Relaxed structures: Cs2HgSe2

Biaxial strain was applied to Cs2HgSe2 in the (001) plane. Positive strain is tensile. Indices refer to the conventional cell of the ordered crystal (C2/m). The atoms and the rest of the lattice relaxed, so that the only stress is the imposed one.

Cs2HgSe2 (C2/m), -1.2% biaxial strain in the (001) plane, relaxed in PBEsol (GPAW):
{"group": "C2/m", "cell": {"a": 15.722, "b": 5.545, "c": 4.761, "beta": 91.1}, "sites": [["Cs", "4i", 0.1615, 0.5, 0.4967], ["Hg", "2a", 0, 0, 0], ["Se", "4i", 0.1545, 0, 0.9954]]}

Cs2HgSe2 (C2/m), -1.2% biaxial strain in the (001) plane, relaxed in WC (SIESTA):
{"group": "C2/m", "cell": {"a": 15.788, "b": 5.55, "c": 4.73, "beta": 91.48}, "sites": [["Cs", "4i", 0.1609, 0.5, 0.4958], ["Hg", "2a", 0, 0, 0], ["Se", "4i", 0.1563, 0, 0.9938]]}

Cs2HgSe2 (C2/m), +1.2% biaxial strain in the (001) plane, relaxed in PBEsol (GPAW):
{"group": "C2/m", "cell": {"a": 16.094, "b": 5.68, "c": 4.678, "beta": 92.75}, "sites": [["Cs", "4i", 0.1643, 0.5, 0.4905], ["Hg", "2a", 0, 0, 0], ["Se", "4i", 0.151, 0, 0.9867]]}

Cs2HgSe2 (C2/m), +1.2% biaxial strain in the (001) plane, relaxed in r2SCAN (VASP):
{"group": "C2/m", "cell": {"a": 16.324, "b": 5.793, "c": 4.755, "beta": 93.75}, "sites": [["Cs", "4i", 0.1632, 0.5, 0.4876], ["Hg", "2a", 0, 0, 0], ["Se", "4i", 0.1491, 0, 0.9821]]}

Cs2HgSe2 (C2/m), +2.4% biaxial strain in the (001) plane, relaxed in PBEsol (GPAW):
{"group": "C2/m", "cell": {"a": 16.285, "b": 5.747, "c": 4.642, "beta": 91.65}, "sites": [["Cs", "4i", 0.1657, 0.5, 0.4974], ["Hg", "2a", 0, 0, 0], ["Se", "4i", 0.1496, 0, 0.9946]]}

Cs2HgSe2 (C2/m), +2.4% biaxial strain in the (001) plane, relaxed in r2SCAN (VASP):
{"group": "C2/m", "cell": {"a": 16.515, "b": 5.862, "c": 4.721, "beta": 92.69}, "sites": [["Cs", "4i", 0.1647, 0.5, 0.4916], ["Hg", "2a", 0, 0, 0], ["Se", "4i", 0.1478, 0, 0.9872]]}

Cs2HgSe2 (C2/m), +2.4% biaxial strain in the (001) plane, other dimensions held, relaxed in PBEsol (GPAW):
{"group": "C2/m", "cell": {"a": 16.286, "b": 5.747, "c": 4.714, "beta": 91.72}, "sites": [["Cs", "4i", 0.1654, 0.5, 0.4933], ["Hg", "2a", 0, 0, 0], ["Se", "4i", 0.1496, 0, 0.9916]]}

Cs2HgSe2 (C2/m), +2.4% biaxial strain in the (001) plane, other dimensions held, relaxed in r2SCAN (VASP):
{"group": "C2/m", "cell": {"a": 16.577, "b": 5.862, "c": 4.784, "beta": 98.29}, "sites": [["Cs", "4i", 0.1627, 0.5, 0.4863], ["Hg", "2a", 0, 0, 0], ["Se", "4i", 0.146, 0, 0.971]]}

Cs2HgSe2 (C2/m), +2.4% biaxial strain in the (001) plane, other dimensions held, relaxed in WC (SIESTA):
{"group": "C2/m", "cell": {"a": 16.352, "b": 5.752, "c": 4.683, "beta": 92.69}, "sites": [["Cs", "4i", 0.1641, 0.5, 0.4961], ["Hg", "2a", 0, 0, 0], ["Se", "4i", 0.1514, 0, 0.9902]]}
